Relaxed structures from a DFT study of O2 adsorbed on bare NiAl(110)

They can include metastable forms and reference structures, such as a clean host or a free molecule. Learned potentials proposed many of the starting structures, and made any amorphous part.

A slab (Al32Ni32O2), relaxed in r2SCAN+rVV10 with the first 32 atoms held:
66
Lattice="11.4299 0 0 -5.7149 8.0822 0 0 0 23" pbc="T T F"
Al 1.429 0 5
Al 4.286 0 5
Al 7.144 0 5
Al 10.001 0 5
Ni 0 2.021 5
Ni 2.857 2.021 5
Ni 5.715 2.021 5
Ni 8.572 2.021 5
Al -1.429 4.041 5
Al 1.429 4.041 5
Al 4.286 4.041 5
Al 7.144 4.041 5
Ni -2.857 6.062 5
Ni 0 6.062 5
Ni 2.857 6.062 5
Ni 5.715 6.062 5
Ni 0 0 7.021
Ni 2.857 0 7.021
Ni 5.715 0 7.021
Ni 8.572 0 7.021
Al -1.429 2.021 7.021
Al 1.429 2.021 7.021
Al 4.286 2.021 7.021
Al 7.144 2.021 7.021
Ni -2.857 4.041 7.021
Ni 0 4.041 7.021
Ni 2.857 4.041 7.021
Ni 5.715 4.041 7.021
Al -4.286 6.062 7.021
Al -1.429 6.062 7.021
Al 1.429 6.062 7.021
Al 4.286 6.062 7.021
Al 7.153 0.019 9.006
Al 9.997 0.01 9.004
Ni 2.842 2.017 9.019
Ni 8.573 2.027 9.017
Al -1.412 4.028 9.048
Al 1.433 4.032 8.992
Al 7.131 4.036 9.025
Ni 0.021 6.05 9.01
Ni 2.852 6.066 9.029
Ni 5.696 6.069 9.011
Al -1.431 8.072 9.008
Ni 0.064 2 9.077
Ni 5.669 2.013 9.054
Al 4.252 4.041 9.076
Ni -2.863 6.066 9.05
Al -4.275 8.072 9.06
Ni 5.745 0.009 10.88
Ni 8.596 0.029 10.93
Ni 5.725 4.03 10.945
Ni 8.545 4.01 10.934
Ni -2.779 7.878 10.95
Ni 5.657 8.08 10.921
Ni 0.062 4.122 10.969
Ni 2.725 4.17 10.976
Al -1.43 2.026 11.115
Al -1.393 5.985 11.108
Al 7.108 6.023 11.138
Al 4.281 6.058 11.139
Al 1.431 6.201 11.109
Al 7.139 2.013 11.155
Al 4.304 2.07 11.201
Al 1.477 1.797 11.504
O 1.361 3.415 12.15
O 3.053 1.272 12.181

A slab (Al32Ni32O2), relaxed in r2SCAN+rVV10 with the first 32 atoms held:
66
Lattice="11.4299 0 0 -5.7149 8.0822 0 0 0 23" pbc="T T F"
Al 1.429 0 5
Al 4.286 0 5
Al 7.144 0 5
Al 10.001 0 5
Ni 0 2.021 5
Ni 2.857 2.021 5
Ni 5.715 2.021 5
Ni 8.572 2.021 5
Al -1.429 4.041 5
Al 1.429 4.041 5
Al 4.286 4.041 5
Al 7.144 4.041 5
Ni -2.857 6.062 5
Ni 0 6.062 5
Ni 2.857 6.062 5
Ni 5.715 6.062 5
Ni 0 0 7.021
Ni 2.857 0 7.021
Ni 5.715 0 7.021
Ni 8.572 0 7.021
Al -1.429 2.021 7.021
Al 1.429 2.021 7.021
Al 4.286 2.021 7.021
Al 7.144 2.021 7.021
Ni -2.857 4.041 7.021
Ni 0 4.041 7.021
Ni 2.857 4.041 7.021
Ni 5.715 4.041 7.021
Al -4.286 6.062 7.021
Al -1.429 6.062 7.021
Al 1.429 6.062 7.021
Al 4.286 6.062 7.021
Ni 0.002 2.02 9.03
Ni 2.836 2.013 9.009
Ni 5.72 2.024 9.05
Ni 8.588 2.025 9.024
Al -1.428 4.049 9.004
Al 4.288 4.031 9.011
Al 1.414 4.059 9.006
Ni -0.001 6.067 9.022
Ni 5.728 6.058 9.018
Al -4.289 8.074 8.997
Al 1.439 8.075 9.026
Al 10.03 -0.001 9.071
Al 7.134 4.031 9.055
Ni -2.925 6.043 9.079
Ni 2.903 6.05 9.054
Al -1.448 8.066 9.05
Ni -2.808 4.038 10.92
Ni 2.826 4.045 10.883
Ni -0.023 4.068 10.927
Ni 0.023 8.051 10.937
Ni 2.842 8.062 10.946
Ni 0.122 0.133 10.978
Ni 2.799 0.074 10.976
Ni 5.646 3.829 10.952
Al 4.246 1.941 11.104
Al 7.186 1.976 11.142
Al 10 2.018 11.149
Al 1.422 2.156 11.114
Al -1.432 6.064 11.116
Al 1.43 6.05 11.162
Al 4.265 6.109 11.203
Al 7.099 5.841 11.504
O -4.244 7.462 12.149
O 5.521 5.306 12.173

A slab (Al32Ni32O2), relaxed in r2SCAN+rVV10 with the first 32 atoms held:
66
Lattice="11.4299 0 0 -5.7149 8.0822 0 0 0 23" pbc="T T F"
Al 1.429 0 5
Al 4.286 0 5
Al 7.144 0 5
Al 10.001 0 5
Ni 0 2.021 5
Ni 2.857 2.021 5
Ni 5.715 2.021 5
Ni 8.572 2.021 5
Al -1.429 4.041 5
Al 1.429 4.041 5
Al 4.286 4.041 5
Al 7.144 4.041 5
Ni -2.857 6.062 5
Ni 0 6.062 5
Ni 2.857 6.062 5
Ni 5.715 6.062 5
Ni 0 0 7.021
Ni 2.857 0 7.021
Ni 5.715 0 7.021
Ni 8.572 0 7.021
Al -1.429 2.021 7.021
Al 1.429 2.021 7.021
Al 4.286 2.021 7.021
Al 7.144 2.021 7.021
Ni -2.857 4.041 7.021
Ni 0 4.041 7.021
Ni 2.857 4.041 7.021
Ni 5.715 4.041 7.021
Al -4.286 6.062 7.021
Al -1.429 6.062 7.021
Al 1.429 6.062 7.021
Al 4.286 6.062 7.021
Al 4.268 0.009 8.999
Ni 0 2.021 9.047
Ni 2.834 2.032 9.039
Ni 5.715 2.021 9.036
Ni 8.596 2.01 9.039
Al 1.419 4.046 8.996
Al 7.162 4.033 8.999
Ni 5.685 6.037 9.037
Ni -2.857 6.062 9.007
Ni 0.03 6.087 9.037
Al 4.296 8.077 8.996
Al 7.164 0.026 9.058
Al 4.266 4.016 9.058
Al -1.404 4.059 9.063
Ni 2.857 6.062 9.074
Al -4.311 8.065 9.063
Ni 5.624 0.036 10.912
Ni 5.806 4.005 10.912
Ni 8.542 4.06 10.936
Ni -2.827 8.064 10.936
Ni 11.324 0.022 11.019
Ni 8.694 0.091 10.996
Ni 0.105 4.019 11.018
Ni 2.735 3.95 10.995
Al 1.415 1.881 11.118
Al -1.415 2.16 11.118
Al -4.264 6.065 11.106
Al -1.451 6.058 11.106
Al 4.275 2.045 11.152
Al 7.155 1.997 11.152
Al 4.326 5.837 11.16
Al 1.388 6.286 11.159
O 1.496 4.853 12.149
O 4.22 7.271 12.15

A slab (Al32Ni32O2), relaxed in r2SCAN+rVV10 with the first 32 atoms held:
66
Lattice="11.4299 0 0 -5.7149 8.0822 0 0 0 23" pbc="T T F"
Al 1.429 0 5
Al 4.286 0 5
Al 7.144 0 5
Al 10.001 0 5
Ni 0 2.021 5
Ni 2.857 2.021 5
Ni 5.715 2.021 5
Ni 8.572 2.021 5
Al -1.429 4.041 5
Al 1.429 4.041 5
Al 4.286 4.041 5
Al 7.144 4.041 5
Ni -2.857 6.062 5
Ni 0 6.062 5
Ni 2.857 6.062 5
Ni 5.715 6.062 5
Ni 0 0 7.021
Ni 2.857 0 7.021
Ni 5.715 0 7.021
Ni 8.572 0 7.021
Al -1.429 2.021 7.021
Al 1.429 2.021 7.021
Al 4.286 2.021 7.021
Al 7.144 2.021 7.021
Ni -2.857 4.041 7.021
Ni 0 4.041 7.021
Ni 2.857 4.041 7.021
Ni 5.715 4.041 7.021
Al -4.286 6.062 7.021
Al -1.429 6.062 7.021
Al 1.429 6.062 7.021
Al 4.286 6.062 7.021
Al 1.429 0 9.04
Al 4.298 0 9.031
Al 7.144 0 9.017
Al 9.989 0 9.031
Ni -0.02 2.012 9.01
Ni 5.729 2.004 9.009
Ni 8.548 2.055 9.029
Al -1.429 4.041 8.996
Al 1.43 4.031 9.027
Al 4.286 4.041 9.046
Al 7.143 4.052 9.027
Ni 0.024 6.027 9.028
Ni -2.837 6.071 9.011
Ni 2.844 6.079 9.009
Ni 2.887 2.046 9.087
Ni 5.685 6.037 9.087
Ni 11.397 0.006 10.946
Ni 8.544 0.09 10.906
Ni 2.816 3.912 10.944
Ni -0.052 4.028 10.901
Ni -2.806 4.055 10.901
Ni 5.756 4.171 10.943
Ni 0.028 7.993 10.906
Ni -2.825 8.076 10.946
Al 1.398 1.973 11.137
Al -4.255 6.11 11.137
Al 4.316 1.965 11.224
Al 7.143 2.023 11.232
Al 9.992 2.03 11.173
Al -1.42 6.053 11.173
Al 1.429 6.06 11.232
Al 4.256 6.117 11.224
O 5.712 2.621 12.148
O 2.861 5.462 12.149

A slab (Al32Ni32O2), relaxed in r2SCAN+rVV10 with the first 32 atoms held:
66
Lattice="11.4299 0 0 -5.7149 8.0822 0 0 0 23" pbc="T T F"
Al 1.43 0 5
Al 4.29 0 5
Al 7.14 0 5
Al 10 0 5
Ni 0 2.02 5
Ni 2.86 2.02 5
Ni 5.72 2.02 5
Ni 8.57 2.02 5
Al -1.43 4.04 5
Al 1.43 4.04 5
Al 4.29 4.04 5
Al 7.14 4.04 5
Ni -2.86 6.06 5
Ni 0 6.06 5
Ni 2.86 6.06 5
Ni 5.72 6.06 5
Ni 0 0 7.02
Ni 2.86 0 7.02
Ni 5.72 0 7.02
Ni 8.57 0 7.02
Al 1.43 2.02 7.02
Al 4.29 2.02 7.02
Al 7.14 2.02 7.02
Al 10 2.02 7.02
Ni 0 4.04 7.02
Ni 2.86 4.04 7.02
Ni 5.72 4.04 7.02
Ni 8.57 4.04 7.02
Al -1.43 6.06 7.02
Al 1.43 6.06 7.02
Al 4.29 6.06 7.02
Al 7.14 6.06 7.02
Ni 0.022 2.006 9.008
Ni 2.855 2.022 9.027
Ni 5.697 2.024 9.012
Ni 8.567 2.021 9.05
Al -1.431 4.028 9.006
Al 4.284 4.048 9.003
Al 1.439 4.057 9.004
Ni -2.873 6.056 9.016
Ni 2.86 6.065 9.015
Al -4.28 8.071 8.991
Al 1.417 8.073 9.026
Al 4.304 8.066 9.047
Al 7.156 4.028 9.061
Ni -0.046 6.05 9.052
Ni 5.781 6.038 9.079
Al -1.461 8.079 9.075
Ni 8.652 3.829 10.948
Ni 0.03 4.045 10.879
Ni 5.659 4.034 10.921
Ni 2.883 4.066 10.929
Ni 2.831 8.046 10.934
Ni 0.009 8.066 10.945
Ni 0.066 0.075 10.969
Ni 2.726 0.124 10.976
Al 10.039 1.937 11.107
Al 4.282 2.012 11.139
Al 7.109 1.976 11.138
Al 1.432 2.155 11.107
Al 4.287 6.063 11.115
Al 1.424 6.049 11.154
Al -1.411 6.106 11.199
Al 7.193 5.832 11.5
O -4.35 7.449 12.15
O -2.662 5.305 12.178

A slab (Al32Ni32O2), relaxed in rev-vdW-DF2 with the first 32 atoms held:
66
Lattice="11.5225 0 0 -5.7612 8.1476 0 0 0 23.1863" pbc="T T F"
Al 1.441 0 5.04
Al 4.321 0 5.04
Al 7.202 0 5.04
Al 10.082 0 5.04
Ni 0 2.037 5.04
Ni 2.88 2.037 5.04
Ni 5.761 2.037 5.04
Ni 8.641 2.037 5.04
Al -1.441 4.074 5.04
Al 1.441 4.074 5.04
Al 4.321 4.074 5.04
Al 7.202 4.074 5.04
Ni -2.88 6.111 5.04
Ni 0 6.111 5.04
Ni 2.88 6.111 5.04
Ni 5.761 6.111 5.04
Ni 0 0 7.078
Ni 2.88 0 7.078
Ni 5.761 0 7.078
Ni 8.641 0 7.078
Al -1.441 2.037 7.078
Al 1.441 2.037 7.078
Al 4.321 2.037 7.078
Al 7.202 2.037 7.078
Ni -2.88 4.074 7.078
Ni 0 4.074 7.078
Ni 2.88 4.074 7.078
Ni 5.761 4.074 7.078
Al -4.321 6.111 7.078
Al -1.441 6.111 7.078
Al 1.441 6.111 7.078
Al 4.321 6.111 7.078
Al 1.44 0 9.114
Al 7.202 0 9.09
Al 10.071 0.002 9.104
Ni -0.021 2.028 9.078
Ni 5.775 2.019 9.081
Ni 8.616 2.073 9.097
Al -1.44 4.074 9.071
Al 1.442 4.064 9.102
Al 4.321 4.074 9.123
Al 7.2 4.084 9.102
Ni -2.86 6.12 9.078
Ni 0.026 6.075 9.097
Ni 2.867 6.129 9.081
Al -1.43 8.147 9.104
Ni 2.914 2.061 9.161
Ni 5.728 6.087 9.161
Ni 11.49 0.011 11.039
Ni 8.616 0.099 10.994
Ni 2.837 3.923 11.031
Ni -2.831 4.086 10.992
Ni -0.05 4.062 10.992
Ni 5.805 4.225 11.031
Ni 0.026 8.049 10.994
Ni -2.848 8.137 11.039
Al 1.406 1.986 11.239
Al -4.287 6.162 11.239
Al 4.347 1.972 11.329
Al 7.204 2.038 11.34
Al -1.448 2.052 11.275
Al -1.432 6.096 11.275
Al 1.438 6.11 11.34
Al 4.294 6.176 11.329
O 5.755 2.642 12.246
O 2.887 5.506 12.246

A slab (Al32Ni32O2), relaxed in vdW-DF2 with the first 32 atoms held:
66
Lattice="11.7522 0 0 -5.8761 8.3101 0 0 0 23.6486" pbc="T T F"
Al 1.469 0 5.141
Al 4.407 0 5.141
Al 7.346 0 5.141
Al 10.283 0 5.141
Ni 0 2.078 5.141
Ni 2.938 2.078 5.141
Ni 5.876 2.078 5.141
Ni 8.814 2.078 5.141
Al -1.469 4.155 5.141
Al 1.469 4.155 5.141
Al 4.407 4.155 5.141
Al 7.346 4.155 5.141
Ni -2.938 6.233 5.141
Ni 0 6.233 5.141
Ni 2.938 6.233 5.141
Ni 5.876 6.233 5.141
Ni 0 0 7.219
Ni 2.938 0 7.219
Ni 5.876 0 7.219
Ni 8.814 0 7.219
Al -1.469 2.078 7.219
Al 1.469 2.078 7.219
Al 4.407 2.078 7.219
Al 7.346 2.078 7.219
Ni -2.938 4.155 7.219
Ni 0 4.155 7.219
Ni 2.938 4.155 7.219
Ni 5.876 4.155 7.219
Al -4.407 6.233 7.219
Al -1.469 6.233 7.219
Al 1.469 6.233 7.219
Al 4.407 6.233 7.219
Ni -0.021 2.067 9.249
Ni 5.89 2.06 9.24
Ni -2.917 6.244 9.249
Ni 2.924 6.251 9.24
Al 1.469 0 9.308
Al 7.345 0 9.285
Al 10.267 0.004 9.295
Ni 2.98 2.094 9.335
Ni 8.782 2.121 9.262
Al 1.472 4.141 9.291
Al -1.469 4.155 9.261
Al 4.407 4.155 9.32
Al 7.342 4.17 9.291
Ni 0.032 6.19 9.262
Ni 5.834 6.216 9.335
Al -1.453 8.306 9.295
Ni 8.786 0.134 11.233
Ni -0.049 4.146 11.23
Ni -2.889 4.164 11.23
Ni 0.028 8.177 11.233
Ni 11.708 0.022 11.282
Ni 2.883 3.944 11.265
Ni 5.931 4.366 11.265
Ni -2.894 8.289 11.282
Al 1.422 2.012 11.479
Al -1.473 2.106 11.519
Al -1.465 6.205 11.519
Al -4.36 6.298 11.479
Al 4.413 1.989 11.593
Al 7.375 2.087 11.605
Al 1.439 6.223 11.605
Al 4.401 6.322 11.593
O 5.869 2.648 12.438
O 2.945 5.663 12.438

A slab (Al32Ni32O2), relaxed in RPBE with the first 32 atoms held:
66
Lattice="11.6665 0 0 -5.8332 8.2494 0 0 0 23.4761" pbc="T T F"
Al 1.459 0 5.104
Al 4.375 0 5.104
Al 7.292 0 5.104
Al 10.208 0 5.104
Ni 0 2.063 5.104
Ni 2.916 2.063 5.104
Ni 5.833 2.063 5.104
Ni 8.749 2.063 5.104
Al -1.459 4.125 5.104
Al 1.459 4.125 5.104
Al 4.375 4.125 5.104
Al 7.292 4.125 5.104
Ni -2.916 6.188 5.104
Ni 0 6.188 5.104
Ni 2.916 6.188 5.104
Ni 5.833 6.188 5.104
Ni 0 0 7.166
Ni 2.916 0 7.166
Ni 5.833 0 7.166
Ni 8.749 0 7.166
Al -1.459 2.063 7.166
Al 1.459 2.063 7.166
Al 4.375 2.063 7.166
Al 7.292 2.063 7.166
Ni -2.916 4.125 7.166
Ni 0 4.125 7.166
Ni 2.916 4.125 7.166
Ni 5.833 4.125 7.166
Al -4.375 6.188 7.166
Al -1.459 6.188 7.166
Al 1.459 6.188 7.166
Al 4.375 6.188 7.166
Al 1.458 0 9.232
Al 7.292 0 9.206
Al 10.198 0.003 9.222
Ni 5.846 2.043 9.191
Ni -0.02 2.054 9.188
Ni 8.723 2.098 9.211
Al -1.458 4.125 9.188
Al 1.46 4.114 9.22
Al 4.375 4.125 9.242
Al 7.289 4.136 9.22
Ni -2.897 6.196 9.188
Ni 0.026 6.152 9.211
Ni 2.904 6.207 9.191
Al -1.448 8.248 9.222
Ni 2.951 2.087 9.274
Ni 5.799 6.163 9.274
Ni 8.721 0.104 11.141
Ni -2.865 4.139 11.142
Ni -0.051 4.111 11.142
Ni 0.028 8.146 11.141
Ni 11.635 0.005 11.189
Ni 2.869 3.985 11.184
Ni 5.881 4.265 11.184
Ni -2.886 8.245 11.189
Al 1.423 2.014 11.357
Al 4.414 2.007 11.442
Al -1.465 2.076 11.392
Al -4.34 6.236 11.357
Al -1.452 6.174 11.392
Al 4.336 6.243 11.442
Al 7.285 2.068 11.452
Al 1.465 6.182 11.452
O 5.831 2.641 12.407
O 2.919 5.609 12.407
